Relaxed structures from a DFT study of Al on Pd's site paired with one Pd vacancy in PdAl (P213)

They can include metastable forms and reference structures, such as a clean host or a free molecule. Learned potentials proposed many of the starting structures, and made any amorphous part.

A periodic cell (Al65Pd62), relaxed in r2SCAN:
127
Lattice="9.731 9.731 0 9.731 0 9.731 9.731 -9.731 0" pbc="T T T"
Al 10.46 -8.975 0.67
Pd 5.587 -4.16 0.711
Pd 10.43 -4.127 0.716
Pd 15.318 -4.146 0.721
Al 6.545 -1.695 0.747
Pd 5.604 0.714 0.702
Pd 10.446 0.715 0.719
Pd 15.301 0.724 0.703
Al 16.288 3.182 0.736
Pd 10.438 5.567 0.726
Al 11.474 -6.398 0.762
Al 11.406 -1.671 0.752
Al 16.262 -1.673 0.75
Al 6.552 3.196 0.75
Al 11.409 3.177 0.763
Al 11.435 7.942 0.754
Pd 9.085 -6.683 1.697
Pd 13.898 -6.562 1.714
Al 8.058 -4.137 1.665
Al 12.927 -4.082 1.686
Pd 4.153 -1.725 1.706
Pd 9.005 -1.726 1.707
Pd 13.874 -1.707 1.717
Pd 18.77 -1.638 1.681
Al 8.064 0.749 1.673
Al 3.312 0.77 1.73
Al 12.909 0.757 1.681
Al 17.664 0.76 1.712
Pd 9.006 3.149 1.702
Pd 13.881 3.145 1.716
Al 8.056 5.638 1.681
Al 12.929 5.601 1.682
Pd 6.576 -0.722 3.136
Pd 21.165 -0.649 3.051
Pd 16.318 4.13 3.136
Pd 11.449 -5.567 3.171
Pd 16.322 -5.586 3.158
Al 10.484 -3.177 3.2
Al 15.35 -3.197 3.193
Pd 11.439 -0.719 3.157
Pd 16.288 -0.738 3.174
Al 5.652 1.682 3.192
Al 10.478 1.682 3.19
Al 15.329 1.67 3.204
Pd 11.437 4.148 3.155
Al 15.353 6.53 3.183
Al 10.481 6.559 3.184
Al 20.233 1.734 3.307
Al 13.847 -5.618 4.115
Pd 8.014 -3.163 4.135
Pd 17.755 -3.149 4.146
Al 8.962 -0.755 4.1
Al 13.819 -0.756 4.121
Al 18.703 -0.75 4.109
Al 8.975 4.102 4.096
Al 13.835 4.105 4.111
Al 18.699 4.109 4.103
Pd 12.869 6.594 4.136
Al 13.846 8.97 4.108
Pd 12.907 -8.016 4.164
Pd 12.884 -3.152 4.156
Pd 8.023 1.734 4.176
Pd 12.874 1.714 4.154
Pd 17.739 1.706 4.155
Pd 15.332 -9.01 5.586
Al 16.278 -6.543 5.635
Pd 10.449 -4.152 5.588
Pd 15.324 -4.155 5.594
Pd 20.159 -4.17 5.572
Al 11.407 -1.675 5.638
Al 16.264 -1.683 5.631
Al 21.136 -1.67 5.605
Pd 10.441 0.724 5.563
Pd 15.301 0.711 5.595
Pd 20.185 0.708 5.605
Al 11.367 3.19 5.62
Al 16.262 3.183 5.62
Al 21.148 3.193 5.647
Pd 15.31 5.579 5.579
Al 16.275 8.05 5.611
Al 12.919 -4.114 6.541
Al 17.8 -4.11 6.535
Al 8.086 0.787 6.548
Al 17.775 0.753 6.548
Al 12.909 5.622 6.528
Al 17.779 5.611 6.536
Pd 13.88 -6.577 6.587
Pd 9.015 -1.732 6.564
Pd 13.861 -1.711 6.595
Pd 18.74 -1.708 6.569
Pd 23.607 -1.718 6.567
Al 12.895 0.756 6.558
Al 22.669 0.752 6.555
Pd 13.869 3.139 6.588
Pd 18.74 3.142 6.572
Al 10.392 1.812 7.839
Pd 16.355 -5.593 8
Pd 21.155 -5.577 7.987
Al 20.211 -3.195 8.034
Pd 16.305 -0.729 8.019
Pd 21.173 -0.728 8.01
Pd 26.027 -0.717 7.998
Al 25.114 1.688 8.05
Pd 16.302 4.135 8.012
Pd 21.175 4.142 8.028
Al 15.343 6.534 8.049
Al 15.355 -3.198 8.054
Pd 11.386 -0.662 8.093
Al 15.328 1.666 8.059
Al 20.217 1.674 8.063
Al 20.215 6.539 8.057
Al 18.733 -5.656 8.92
Al 18.648 8.928 8.924
Pd 17.822 -8.04 9.021
Pd 12.897 -3.174 9.001
Pd 17.753 -3.172 9.001
Pd 22.604 -3.162 9.009
Al 13.825 -0.751 8.978
Al 18.705 -0.769 8.97
Al 23.564 -0.766 8.968
Pd 17.744 1.705 9.004
Pd 22.619 1.71 9.011
Al 13.843 4.107 8.963
Al 18.701 4.1 8.962
Al 23.577 4.09 8.978
Pd 17.734 6.564 9.017
Pd 12.751 1.708 9.069

A periodic cell (Al65Pd62), relaxed in r2SCAN:
127
Lattice="9.731 9.731 0 9.731 0 9.731 9.731 -9.731 0" pbc="T T T"
Al 10.5 -9.007 0.738
Pd 5.595 -4.161 0.712
Pd 10.429 -4.123 0.719
Pd 15.311 -4.135 0.722
Al 11.398 -1.667 0.749
Al 16.266 -1.673 0.75
Al 6.508 -1.624 0.728
Pd 10.453 0.721 0.712
Pd 15.3 0.722 0.706
Al 16.289 3.181 0.747
Pd 10.439 5.561 0.72
Al 11.487 -6.409 0.767
Al 6.543 3.205 0.757
Al 11.412 3.179 0.754
Al 11.453 7.921 0.759
Pd 9.09 -6.678 1.692
Pd 13.917 -6.589 1.72
Al 8.051 -4.123 1.668
Al 12.923 -4.078 1.686
Pd 4.173 -1.727 1.702
Pd 8.99 -1.712 1.704
Pd 13.871 -1.703 1.714
Pd 18.777 -1.641 1.68
Al 3.485 0.721 1.672
Al 8.062 0.757 1.663
Al 12.913 0.755 1.679
Al 17.67 0.76 1.706
Pd 9.005 3.147 1.704
Pd 13.883 3.139 1.71
Al 8.058 5.641 1.679
Al 12.938 5.588 1.674
Pd 21.181 -0.623 3.02
Pd 16.312 -5.576 3.149
Pd 6.569 -0.695 3.107
Pd 11.44 4.146 3.146
Pd 16.318 4.134 3.141
Pd 11.451 -5.56 3.167
Al 10.473 -3.172 3.2
Al 15.345 -3.188 3.192
Pd 11.436 -0.722 3.151
Pd 16.291 -0.734 3.165
Al 5.656 1.696 3.223
Al 10.49 1.676 3.18
Al 15.333 1.672 3.204
Al 15.359 6.536 3.185
Al 10.488 6.561 3.179
Al 20.237 1.746 3.313
Pd 12.91 -8.023 4.147
Al 13.84 -5.611 4.113
Pd 8.008 -3.161 4.144
Pd 17.753 -3.141 4.131
Al 8.959 -0.766 4.102
Al 13.823 -0.758 4.123
Al 18.709 -0.75 4.105
Pd 8.024 1.711 4.141
Al 8.975 4.118 4.091
Al 13.838 4.101 4.108
Al 18.7 4.11 4.104
Pd 12.875 6.588 4.13
Al 13.847 8.971 4.096
Pd 12.877 -3.144 4.153
Pd 12.876 1.708 4.156
Pd 17.741 1.707 4.154
Pd 15.326 -9.02 5.593
Al 16.272 -6.539 5.62
Pd 10.449 -4.149 5.586
Pd 15.315 -4.142 5.584
Pd 20.178 -4.136 5.574
Al 11.417 -1.675 5.647
Al 16.271 -1.678 5.625
Al 21.137 -1.669 5.595
Pd 10.455 0.702 5.569
Pd 15.307 0.712 5.592
Pd 20.184 0.705 5.597
Al 11.408 3.2 5.604
Al 16.264 3.173 5.627
Al 21.157 3.195 5.636
Pd 15.313 5.569 5.582
Al 16.266 8.043 5.615
Al 12.922 -4.109 6.542
Al 17.78 -4.096 6.537
Al 8.061 0.748 6.535
Al 22.662 0.748 6.542
Al 12.92 5.617 6.532
Al 17.783 5.601 6.542
Pd 13.885 -6.584 6.579
Pd 18.727 -6.56 6.556
Pd 9.015 -1.732 6.568
Pd 13.873 -1.706 6.603
Pd 18.736 -1.71 6.574
Pd 23.603 -1.722 6.564
Al 12.919 0.743 6.566
Al 17.776 0.756 6.558
Pd 13.874 3.13 6.593
Pd 18.748 3.139 6.574
Al 10.49 1.71 7.936
Pd 16.322 -5.591 8.018
Pd 21.174 -5.579 8.006
Al 20.212 -3.179 8.047
Pd 16.297 -0.711 8.034
Pd 21.169 -0.723 8.008
Pd 26.029 -0.721 8.008
Pd 16.295 4.122 8.017
Pd 21.18 4.14 8.019
Al 15.343 6.529 8.049
Al 15.36 -3.187 8.055
Pd 11.424 -0.689 8.105
Al 15.304 1.624 8.131
Al 20.218 1.673 8.058
Al 25.101 1.68 8.058
Al 20.222 6.534 8.056
Al 18.668 8.93 8.93
Pd 17.823 -8.051 9.038
Al 18.712 -5.618 8.968
Pd 12.91 -3.168 8.998
Pd 22.605 -3.161 9.01
Pd 17.743 -3.149 9.011
Al 23.561 -0.769 8.966
Al 13.896 -0.714 9.029
Al 18.688 -0.747 8.974
Pd 17.703 1.709 9.029
Pd 22.618 1.707 9.005
Al 13.848 4.093 8.976
Al 18.702 4.093 8.959
Al 23.58 4.095 8.971
Pd 17.736 6.562 9.014
Pd 12.805 1.697 9.086

A periodic cell (Al65Pd62), relaxed in r2SCAN:
127
Lattice="9.731 9.731 0 9.731 0 9.731 9.731 -9.731 0" pbc="T T T"
Al 10.442 -9.03 0.707
Pd 5.596 -4.155 0.714
Pd 10.44 -4.122 0.719
Pd 15.319 -4.142 0.712
Pd 5.605 0.72 0.701
Pd 10.454 0.719 0.713
Pd 15.299 0.704 0.669
Al 16.284 3.176 0.742
Pd 10.436 5.559 0.718
Al 11.464 -6.42 0.767
Al 6.549 -1.683 0.753
Al 11.407 -1.667 0.753
Al 16.257 -1.671 0.765
Al 6.558 3.196 0.753
Al 11.422 3.174 0.756
Al 11.443 7.918 0.753
Pd 9.078 -6.678 1.693
Pd 13.896 -6.556 1.711
Al 8.06 -4.123 1.671
Al 12.928 -4.08 1.684
Pd 4.154 -1.724 1.71
Pd 9.009 -1.717 1.713
Pd 13.878 -1.7 1.711
Pd 18.769 -1.622 1.654
Al 3.318 0.77 1.741
Al 8.066 0.755 1.68
Al 12.916 0.762 1.679
Al 17.645 0.761 1.696
Pd 9.017 3.15 1.707
Pd 13.888 3.143 1.714
Al 8.063 5.633 1.676
Al 12.936 5.597 1.672
Pd 21.157 -0.65 3.041
Pd 16.319 -5.58 3.148
Pd 6.574 -0.72 3.141
Pd 16.318 4.143 3.141
Pd 11.443 4.152 3.142
Pd 11.449 -5.565 3.171
Al 10.482 -3.174 3.205
Al 15.348 -3.195 3.19
Pd 11.443 -0.718 3.155
Pd 16.283 -0.728 3.177
Al 5.648 1.686 3.193
Al 10.484 1.677 3.186
Al 15.332 1.68 3.206
Al 15.355 6.541 3.189
Al 10.471 6.555 3.168
Al 20.232 1.743 3.308
Al 13.849 -5.622 4.115
Pd 8.006 -3.154 4.143
Pd 17.752 -3.138 4.129
Al 8.959 -0.761 4.107
Al 13.822 -0.754 4.121
Al 18.7 -0.745 4.098
Pd 17.737 1.712 4.149
Al 8.975 4.111 4.095
Al 13.836 4.117 4.109
Al 18.697 4.116 4.107
Pd 12.865 6.592 4.133
Al 13.841 8.965 4.12
Pd 12.908 -8.016 4.165
Pd 12.887 -3.148 4.152
Pd 8.021 1.708 4.155
Pd 12.877 1.715 4.152
Pd 15.328 -9.027 5.6
Al 16.271 -6.551 5.621
Pd 10.448 -4.145 5.589
Pd 15.319 -4.149 5.583
Pd 20.175 -4.135 5.568
Al 11.415 -1.677 5.643
Al 16.268 -1.683 5.63
Al 21.13 -1.67 5.597
Pd 10.443 0.702 5.571
Pd 15.308 0.717 5.595
Pd 20.186 0.705 5.598
Al 11.398 3.199 5.597
Al 16.267 3.193 5.621
Al 21.156 3.193 5.649
Pd 15.317 5.593 5.583
Al 16.294 8.091 5.675
Al 12.923 -4.118 6.536
Al 17.783 -4.106 6.532
Al 17.78 0.755 6.545
Al 12.914 5.626 6.524
Al 17.777 5.625 6.547
Pd 13.893 -6.587 6.588
Pd 18.722 -6.569 6.556
Pd 9.002 -1.725 6.571
Pd 13.87 -1.712 6.589
Pd 18.736 -1.711 6.569
Pd 23.637 -1.722 6.587
Al 8.003 0.7 6.578
Al 12.905 0.746 6.554
Al 22.677 0.74 6.555
Pd 13.867 3.143 6.584
Pd 18.744 3.147 6.573
Al 10.48 1.708 7.924
Pd 16.322 -5.591 8.015
Pd 21.17 -5.575 8.002
Al 15.361 -3.196 8.048
Al 20.215 -3.184 8.042
Pd 16.306 -0.724 8.017
Pd 21.168 -0.729 8.005
Al 25.148 1.615 8.029
Pd 16.305 4.13 8.016
Pd 21.187 4.141 8.025
Al 15.358 6.532 8.05
Pd 11.402 -0.69 8.102
Al 15.333 1.667 8.056
Al 20.227 1.675 8.056
Al 20.202 6.537 8.06
Al 18.539 8.962 8.865
Pd 17.806 -8.055 9.03
Al 18.711 -5.614 8.968
Pd 12.902 -3.178 8.991
Pd 17.751 -3.152 9.005
Pd 22.612 -3.153 9.002
Al 13.838 -0.762 8.98
Al 18.703 -0.758 8.972
Al 23.565 -0.769 8.952
Pd 17.748 1.707 9.004
Pd 22.633 1.704 9.003
Al 13.84 4.102 8.964
Al 18.706 4.096 8.96
Al 23.592 4.088 8.972
Pd 17.717 6.595 9.02
Pd 12.778 1.698 9.08

A periodic cell (Al65Pd62), relaxed in r2SCAN:
127
Lattice="9.731 9.731 0 9.731 0 9.731 9.731 -9.731 0" pbc="T T T"
Al 10.459 -8.969 0.729
Pd 5.597 -4.156 0.71
Pd 10.441 -4.139 0.735
Pd 15.303 -4.147 0.724
Pd 5.604 0.724 0.709
Pd 10.451 0.712 0.714
Pd 15.293 0.724 0.699
Al 16.285 3.183 0.739
Pd 10.439 5.572 0.725
Al 6.554 -1.686 0.753
Al 11.409 -1.679 0.759
Al 16.254 -1.679 0.751
Al 6.559 3.199 0.754
Al 11.412 3.179 0.759
Al 11.444 7.941 0.762
Al 11.493 -6.376 0.877
Pd 9.11 -6.684 1.714
Pd 13.886 -6.553 1.733
Al 8.071 -4.138 1.671
Al 12.88 -4.124 1.744
Pd 4.157 -1.721 1.711
Pd 9.015 -1.726 1.714
Pd 13.867 -1.718 1.721
Pd 18.773 -1.63 1.679
Al 8.067 0.752 1.675
Al 12.913 0.753 1.676
Al 17.652 0.761 1.702
Pd 13.882 3.147 1.707
Pd 9.015 3.154 1.708
Al 8.052 5.641 1.678
Al 12.936 5.601 1.672
Al 3.317 0.78 1.756
Pd 16.319 -5.576 3.149
Pd 6.583 -0.725 3.144
Pd 21.164 -0.649 3.059
Pd 16.311 4.131 3.136
Pd 11.443 4.154 3.144
Al 10.53 -3.236 3.175
Al 15.339 -3.198 3.188
Pd 11.443 -0.718 3.153
Pd 16.284 -0.733 3.167
Al 5.646 1.691 3.199
Al 10.49 1.678 3.179
Al 15.328 1.672 3.201
Al 15.362 6.531 3.182
Al 10.476 6.556 3.181
Al 20.265 1.773 3.317
Al 13.784 -5.588 4.074
Pd 8.029 -3.169 4.131
Pd 12.872 -3.162 4.149
Pd 17.747 -3.137 4.134
Al 8.975 -0.768 4.098
Al 13.822 -0.752 4.121
Al 18.701 -0.745 4.108
Pd 8.026 1.714 4.14
Pd 17.741 1.713 4.147
Al 8.975 4.119 4.092
Al 13.835 4.107 4.108
Al 18.696 4.106 4.09
Pd 12.874 6.586 4.133
Al 13.842 8.964 4.109
Pd 12.894 -7.978 4.171
Pd 12.877 1.715 4.152
Pd 15.319 -9.02 5.579
Al 16.265 -6.54 5.605
Pd 10.448 -4.17 5.55
Pd 15.312 -4.15 5.579
Pd 20.177 -4.136 5.572
Al 11.409 -1.687 5.635
Al 16.262 -1.682 5.627
Al 21.134 -1.673 5.603
Pd 10.457 0.704 5.566
Pd 15.309 0.719 5.596
Pd 20.189 0.712 5.596
Al 11.405 3.205 5.602
Al 16.261 3.186 5.623
Pd 15.314 5.581 5.578
Al 16.281 8.044 5.614
Al 21.151 3.209 5.655
Al 12.909 -4.117 6.524
Al 17.779 -4.101 6.533
Al 8.057 0.752 6.53
Al 17.782 0.756 6.545
Al 12.917 5.622 6.539
Al 17.784 5.616 6.539
Pd 13.882 -6.574 6.571
Pd 18.726 -6.557 6.555
Pd 9.02 -1.729 6.57
Pd 13.866 -1.712 6.588
Pd 18.738 -1.711 6.569
Pd 23.606 -1.722 6.567
Al 12.912 0.748 6.558
Al 22.669 0.748 6.552
Pd 13.866 3.14 6.595
Pd 18.747 3.15 6.568
Al 10.492 1.717 7.924
Pd 16.32 -5.595 8.011
Pd 21.173 -5.579 8.012
Al 15.358 -3.195 8.044
Al 20.216 -3.188 8.043
Pd 16.306 -0.722 8.018
Pd 21.175 -0.727 8.009
Pd 26.029 -0.715 8.003
Al 25.098 1.68 8.045
Pd 16.3 4.14 8.014
Pd 21.174 4.149 8.032
Pd 11.412 -0.686 8.095
Al 15.332 1.673 8.067
Al 20.218 1.674 8.062
Al 15.339 6.535 8.057
Al 20.216 6.536 8.057
Al 18.658 8.935 8.93
Pd 17.823 -8.046 9.04
Al 18.718 -5.623 8.977
Pd 12.899 -3.17 8.994
Pd 17.753 -3.158 9.006
Pd 22.603 -3.165 9.022
Al 13.841 -0.754 8.984
Al 18.706 -0.766 8.972
Al 23.561 -0.776 8.973
Pd 17.749 1.708 9.005
Pd 22.618 1.712 9.005
Al 13.832 4.104 8.981
Al 18.698 4.103 8.966
Al 23.581 4.098 8.966
Pd 17.736 6.569 9.016
Pd 12.764 1.709 9.1

A periodic cell (Al65Pd62), relaxed in r2SCAN:
127
Lattice="9.731 9.731 0 9.731 0 9.731 9.731 -9.731 0" pbc="T T T"
Al 10.47 -8.991 0.714
Al 11.466 -6.382 0.74
Pd 5.598 -4.155 0.712
Pd 10.428 -4.134 0.688
Pd 15.311 -4.149 0.711
Al 16.258 -1.676 0.749
Pd 5.606 0.715 0.701
Pd 10.451 0.716 0.718
Pd 15.299 0.728 0.707
Al 6.55 3.199 0.743
Al 16.286 3.182 0.746
Pd 10.438 5.567 0.719
Al 6.559 -1.689 0.756
Al 11.407 -1.676 0.752
Al 11.41 3.18 0.756
Al 11.444 7.928 0.764
Pd 9.091 -6.672 1.689
Pd 13.891 -6.555 1.704
Al 8.059 -4.12 1.674
Al 12.917 -4.085 1.675
Pd 4.161 -1.73 1.712
Pd 9.011 -1.719 1.717
Pd 13.873 -1.706 1.713
Pd 18.767 -1.639 1.679
Al 3.331 0.762 1.744
Al 8.064 0.754 1.677
Al 12.911 0.759 1.679
Al 17.666 0.764 1.704
Pd 13.884 3.146 1.714
Pd 9.01 3.155 1.709
Al 8.055 5.636 1.678
Al 12.938 5.6 1.678
Pd 21.163 -0.649 3.049
Pd 16.312 -5.579 3.144
Pd 6.574 -0.722 3.145
Pd 16.321 4.136 3.143
Pd 11.441 4.154 3.14
Pd 11.444 -5.562 3.172
Al 10.485 -3.172 3.204
Al 15.346 -3.193 3.183
Pd 11.439 -0.713 3.157
Pd 16.29 -0.732 3.168
Al 5.646 1.688 3.189
Al 10.488 1.687 3.183
Al 15.33 1.676 3.208
Al 15.348 6.528 3.197
Al 10.475 6.554 3.179
Al 20.232 1.743 3.314
Al 13.844 -5.612 4.106
Pd 8.013 -3.157 4.143
Pd 17.751 -3.143 4.136
Al 8.963 -0.751 4.106
Al 13.825 -0.751 4.12
Al 18.703 -0.755 4.111
Pd 8.021 1.721 4.145
Al 8.976 4.119 4.101
Al 13.83 4.106 4.115
Al 18.698 4.113 4.106
Al 13.835 8.956 4.119
Pd 12.906 -8.014 4.162
Pd 12.881 -3.143 4.15
Pd 12.871 1.717 4.155
Pd 17.743 1.708 4.153
Pd 12.866 6.576 4.151
Pd 15.319 -9.015 5.58
Al 16.267 -6.54 5.611
Pd 10.45 -4.144 5.59
Pd 15.321 -4.146 5.582
Pd 20.181 -4.146 5.59
Al 11.415 -1.664 5.642
Al 16.274 -1.684 5.629
Al 21.134 -1.682 5.611
Pd 10.459 0.722 5.573
Pd 15.308 0.716 5.595
Pd 20.184 0.702 5.601
Al 11.424 3.247 5.639
Al 16.265 3.182 5.625
Al 21.152 3.195 5.648
Pd 15.295 5.571 5.59
Al 16.258 8.041 5.617
Al 12.924 -4.113 6.535
Al 17.796 -4.112 6.539
Al 8.057 0.756 6.53
Al 17.781 0.752 6.548
Al 17.776 5.616 6.536
Pd 13.883 -6.58 6.579
Pd 18.761 -6.562 6.572
Pd 9.018 -1.721 6.565
Pd 13.87 -1.707 6.592
Pd 18.746 -1.717 6.58
Pd 23.59 -1.738 6.576
Al 22.665 0.744 6.551
Al 12.91 0.758 6.563
Pd 13.847 3.141 6.598
Pd 18.744 3.144 6.572
Al 12.856 5.559 6.594
Al 10.523 1.743 7.936
Pd 16.316 -5.599 8.013
Al 15.368 -3.196 8.046
Al 20.257 -3.24 8.024
Pd 16.314 -0.728 8.02
Pd 21.174 -0.723 8.013
Pd 26.027 -0.714 8.002
Pd 16.304 4.137 8.01
Pd 21.18 4.145 8.023
Al 15.335 6.53 8.049
Pd 11.415 -0.685 8.105
Al 15.33 1.671 8.058
Al 20.218 1.675 8.062
Al 25.1 1.678 8.052
Al 20.214 6.534 8.055
Al 13.799 4.122 8.927
Al 18.659 8.93 8.929
Pd 17.834 -8.041 9.032
Al 18.713 -5.619 8.953
Pd 12.905 -3.174 8.995
Pd 17.763 -3.16 9
Pd 22.594 -3.181 9.005
Al 13.848 -0.764 8.981
Al 18.713 -0.764 8.972
Al 23.56 -0.768 8.971
Pd 17.744 1.708 9.005
Pd 22.618 1.711 9.009
Al 18.701 4.1 8.963
Al 23.579 4.094 8.975
Pd 17.733 6.568 9.014
Pd 12.772 1.732 9.084

A periodic cell (Al65Pd62), relaxed in r2SCAN:
127
Lattice="9.731 9.731 0 9.731 0 9.731 9.731 -9.731 0" pbc="T T T"
Al 10.466 -8.997 0.718
Pd 5.594 -4.157 0.712
Pd 10.433 -4.122 0.718
Pd 15.314 -4.145 0.716
Al 16.264 -1.675 0.745
Pd 5.605 0.715 0.708
Pd 10.449 0.715 0.716
Pd 15.299 0.724 0.698
Al 16.294 3.181 0.733
Pd 10.438 5.558 0.726
Al 11.474 -6.406 0.763
Al 6.557 -1.683 0.764
Al 11.41 -1.666 0.753
Al 6.556 3.196 0.758
Al 11.409 3.169 0.761
Al 11.439 7.924 0.762
Pd 9.083 -6.683 1.689
Pd 13.891 -6.558 1.714
Al 8.06 -4.116 1.675
Al 12.925 -4.076 1.69
Pd 4.155 -1.732 1.712
Pd 9.013 -1.709 1.727
Pd 13.872 -1.704 1.716
Pd 18.771 -1.638 1.673
Al 3.32 0.764 1.742
Al 8.07 0.752 1.687
Al 12.908 0.759 1.688
Al 17.66 0.757 1.696
Pd 9.017 3.145 1.715
Pd 13.89 3.141 1.71
Al 8.056 5.632 1.682
Al 12.936 5.588 1.677
Pd 21.157 -0.651 3.052
Pd 11.437 4.137 3.148
Pd 16.322 4.133 3.133
Pd 11.446 -5.562 3.169
Pd 16.314 -5.58 3.151
Al 10.482 -3.167 3.207
Al 15.341 -3.191 3.19
Pd 6.589 -0.717 3.154
Pd 11.434 -0.707 3.174
Pd 16.286 -0.733 3.165
Al 10.465 1.636 3.244
Al 5.645 1.689 3.197
Al 15.332 1.671 3.197
Al 10.473 6.547 3.18
Al 15.364 6.537 3.187
Al 20.229 1.744 3.318
Al 13.843 -5.615 4.115
Pd 8.021 -3.147 4.144
Pd 17.747 -3.146 4.137
Al 18.698 -0.752 4.108
Al 13.811 -0.746 4.121
Pd 17.739 1.708 4.148
Al 8.977 4.103 4.103
Al 13.841 4.102 4.099
Al 18.696 4.117 4.102
Pd 12.868 6.582 4.132
Al 13.842 8.963 4.109
Pd 12.9 -8.015 4.163
Pd 12.874 -3.142 4.159
Al 9.025 -0.7 4.161
Pd 8.036 1.712 4.151
Pd 12.845 1.712 4.17
Pd 15.313 -9.014 5.581
Al 16.277 -6.543 5.616
Pd 10.447 -4.151 5.587
Pd 15.309 -4.144 5.587
Pd 20.17 -4.132 5.579
Al 16.259 -1.682 5.624
Al 21.133 -1.671 5.601
Al 11.368 -1.613 5.613
Pd 15.315 0.718 5.587
Pd 20.18 0.705 5.602
Al 11.397 3.21 5.598
Al 16.266 3.187 5.618
Al 21.15 3.197 5.648
Pd 15.314 5.577 5.576
Al 16.278 8.055 5.612
Al 12.91 -4.111 6.537
Al 17.777 -4.102 6.534
Al 8.095 0.728 6.484
Al 12.92 0.747 6.539
Al 17.78 0.751 6.549
Al 12.917 5.622 6.53
Al 17.783 5.61 6.539
Pd 13.885 -6.58 6.581
Pd 18.746 -6.598 6.556
Pd 9.027 -1.711 6.561
Pd 13.855 -1.709 6.582
Pd 18.734 -1.712 6.573
Pd 23.604 -1.722 6.567
Al 22.661 0.752 6.553
Pd 13.864 3.134 6.581
Pd 18.74 3.14 6.572
Al 10.505 1.659 7.864
Pd 16.325 -5.591 8.013
Pd 21.165 -5.585 7.998
Al 15.351 -3.191 8.05
Al 20.214 -3.183 8.048
Pd 16.303 -0.727 8.016
Pd 21.171 -0.726 8.009
Pd 26.032 -0.71 7.999
Al 25.106 1.679 8.046
Pd 16.299 4.132 8.013
Pd 21.176 4.142 8.026
Al 15.351 6.538 8.046
Pd 11.424 -0.691 8.051
Al 15.336 1.667 8.06
Al 20.217 1.675 8.064
Al 20.215 6.535 8.052
Al 18.673 8.929 8.911
Pd 17.838 -8.057 9.02
Al 18.712 -5.62 8.963
Pd 12.898 -3.175 9.001
Pd 17.746 -3.155 9.005
Pd 22.608 -3.16 9.004
Al 13.842 -0.77 8.986
Al 18.701 -0.763 8.979
Al 23.562 -0.768 8.966
Pd 17.743 1.707 9.011
Pd 22.618 1.707 9.011
Al 13.839 4.101 8.963
Al 18.7 4.096 8.966
Al 23.582 4.092 8.973
Pd 17.738 6.565 9.012
Pd 12.769 1.688 9.079

A periodic cell (Al65Pd62), relaxed in r2SCAN:
127
Lattice="9.731 9.731 0 9.731 0 9.731 9.731 -9.731 0" pbc="T T T"
Pd 5.605 -4.171 0.708
Pd 10.429 -4.139 0.711
Pd 15.313 -4.138 0.714
Al 16.263 -1.657 0.737
Pd 5.613 0.717 0.708
Pd 10.444 0.716 0.718
Pd 15.299 0.726 0.697
Al 16.338 3.127 0.69
Pd 10.434 5.569 0.727
Al 10.473 -9.033 0.762
Al 11.463 -6.428 0.761
Al 6.553 -1.693 0.755
Al 11.403 -1.673 0.754
Al 6.553 3.201 0.753
Al 11.413 3.181 0.759
Al 11.467 7.911 0.781
Al 17.645 0.794 1.642
Pd 9.079 -6.707 1.664
Pd 13.893 -6.56 1.718
Al 8.06 -4.145 1.661
Al 12.922 -4.085 1.686
Pd 4.17 -1.731 1.718
Pd 9.006 -1.727 1.711
Pd 13.873 -1.705 1.714
Pd 18.767 -1.617 1.665
Al 3.332 0.763 1.749
Al 8.063 0.751 1.675
Al 12.904 0.755 1.676
Pd 13.894 3.14 1.702
Pd 9.009 3.157 1.708
Al 8.05 5.648 1.678
Al 12.947 5.589 1.672
Pd 6.576 -0.722 3.149
Pd 21.161 -0.642 3.05
Pd 16.323 4.122 3.124
Pd 11.441 4.157 3.142
Pd 11.445 -5.568 3.171
Pd 16.316 -5.575 3.153
Al 10.482 -3.185 3.197
Al 15.348 -3.186 3.186
Pd 11.435 -0.724 3.156
Pd 16.299 -0.725 3.159
Al 5.651 1.69 3.204
Al 10.491 1.68 3.178
Al 15.333 1.672 3.193
Al 15.36 6.518 3.182
Al 10.473 6.564 3.177
Al 20.23 1.752 3.331
Al 13.849 -5.616 4.118
Pd 8.012 -3.169 4.139
Pd 17.75 -3.134 4.133
Al 8.965 -0.765 4.1
Al 13.827 -0.755 4.111
Al 18.701 -0.741 4.105
Pd 8.031 1.719 4.137
Pd 12.875 1.712 4.149
Al 8.973 4.122 4.091
Al 13.842 4.104 4.097
Al 18.701 4.107 4.104
Pd 12.869 6.589 4.132
Al 13.842 8.966 4.119
Pd 12.908 -8.016 4.173
Pd 12.881 -3.146 4.154
Pd 17.737 1.709 4.151
Pd 15.323 -9.01 5.594
Al 16.28 -6.546 5.63
Pd 10.449 -4.144 5.594
Pd 15.318 -4.146 5.586
Pd 20.171 -4.138 5.568
Al 11.407 -1.673 5.643
Al 16.267 -1.68 5.625
Al 21.132 -1.671 5.602
Pd 10.453 0.712 5.571
Pd 15.306 0.714 5.588
Pd 20.181 0.707 5.609
Al 11.404 3.21 5.592
Al 16.262 3.186 5.615
Pd 15.306 5.575 5.581
Al 16.264 8.044 5.614
Al 21.152 3.198 5.653
Al 12.926 -4.117 6.538
Al 17.782 -4.113 6.537
Al 8.058 0.768 6.53
Al 17.777 0.754 6.546
Al 12.905 5.62 6.528
Al 17.779 5.614 6.537
Pd 13.887 -6.585 6.587
Pd 18.734 -6.581 6.587
Pd 9.01 -1.718 6.576
Pd 13.865 -1.707 6.588
Pd 18.735 -1.714 6.572
Pd 23.602 -1.725 6.571
Al 12.917 0.745 6.554
Al 22.665 0.751 6.562
Pd 13.864 3.142 6.587
Pd 18.739 3.145 6.575
Al 10.513 1.715 7.94
Pd 16.324 -5.604 8.017
Pd 21.16 -5.581 8.01
Al 15.364 -3.191 8.046
Al 20.206 -3.188 8.046
Pd 16.306 -0.723 8.018
Pd 21.171 -0.728 8.013
Pd 26.041 -0.682 7.999
Pd 16.298 4.137 8.012
Pd 21.179 4.148 8.026
Al 15.341 6.536 8.05
Pd 11.396 -0.674 8.115
Al 15.341 1.671 8.054
Al 20.215 1.676 8.064
Al 25.139 1.699 8.091
Al 20.212 6.537 8.063
Al 18.636 8.95 8.929
Al 18.667 -5.688 8.986
Pd 12.906 -3.174 8.996
Pd 17.75 -3.158 9.005
Pd 22.598 -3.161 9.008
Al 13.845 -0.764 8.985
Al 18.703 -0.762 8.971
Al 23.566 -0.766 8.966
Pd 17.743 1.71 9.007
Pd 22.608 1.71 9.011
Al 13.837 4.108 8.968
Al 18.701 4.1 8.964
Al 23.588 4.087 8.975
Pd 17.733 6.565 9.011
Pd 12.812 1.697 9.082
